Relaxed crystal structures

LaNi3CuZn (P2/m), relaxed in r2SCAN:
{"group": "P2/m", "cell": {"a": 4.981, "b": 4.048, "c": 5.048, "beta": 119.42}, "sites": [["La", "1a", 0, 0, 0], ["Ni", "1h", 0.5, 0.5, 0.5], ["Ni", "2m", 0.3423, 0, 0.6613], ["Cu", "1e", 0.5, 0.5, 0], ["Zn", "1f", 0, 0.5, 0.5]]}

SrNi3Zn2 (P6/mmm), relaxed in r2SCAN:
{"group": "P6/mmm", "cell": {"a": 5.26, "c": 3.841}, "sites": [["Sr", "1a", 0, 0, 0], ["Zn", "2c", "1/3", "2/3", 0], ["Ni", "3g", 0.5, 0, 0.5]]}

BaNi2Zn (R-3m), relaxed in r2SCAN:
{"group": "R-3m", "cell": {"a": 4.203, "c": 16.171}, "sites": [["Zn", "3a", 0, 0, 0], ["Ba", "3b", 0, 0, 0.5], ["Ni", "6c", 0, 0, 0.3197]]}

SrMgNi3Zn (P-6m2), relaxed in r2SCAN:
{"group": "P-6m2", "cell": {"a": 5.363, "c": 3.944}, "sites": [["Sr", "1a", 0, 0, 0], ["Zn", "1c", "1/3", "2/3", 0], ["Mg", "1e", "2/3", "1/3", 0], ["Ni", "3k", 0.4903, 0.5097, 0.5]]}

BaNi3ZnGa (P-6m2), relaxed in r2SCAN:
{"group": "P-6m2", "cell": {"a": 5.486, "c": 3.763}, "sites": [["Ba", "1a", 0, 0, 0], ["Zn", "1c", "1/3", "2/3", 0], ["Ga", "1e", "2/3", "1/3", 0], ["Ni", "3k", 0.5014, 0.4986, 0.5]]}

LaNi3Zn2 (P6/mmm), relaxed in PBEsol:
{"group": "P6/mmm", "cell": {"a": 5.192, "c": 3.831}, "sites": [["La", "1a", 0, 0, 0], ["Zn", "2c", "1/3", "2/3", 0], ["Ni", "3g", 0.5, 0, 0.5]]}

SrNi3CuZn (P-6m2), relaxed in r2SCAN:
{"group": "P-6m2", "cell": {"a": 5.16, "c": 3.883}, "sites": [["Sr", "1a", 0, 0, 0], ["Zn", "1c", "1/3", "2/3", 0], ["Cu", "1e", "2/3", "1/3", 0], ["Ni", "3k", 0.5019, 0.4981, 0.5]]}

SrNi3Zn2 (P6/mmm), relaxed in r2SCAN:
{"group": "P6/mmm", "cell": {"a": 9.075, "c": 3.882}, "sites": [["Sr", "1a", 0, 0, 0], ["Sr", "2d", "1/3", "2/3", 0.5], ["Ni", "6l", 0.1814, 0.3628, 0], ["Ni", "3f", 0.5, 0, 0], ["Zn", "6k", 0.3138, 0, 0.5]]}

SrNi3Zn2 (Cmmm), relaxed in r2SCAN:
{"group": "Cmmm", "cell": {"a": 5.344, "b": 8.77, "c": 3.948}, "sites": [["Sr", "2a", 0, 0, 0], ["Ni", "4i", 0, 0.3453, 0], ["Ni", "2c", 0.5, 0, 0.5], ["Zn", "4f", 0.25, 0.25, 0.5]]}
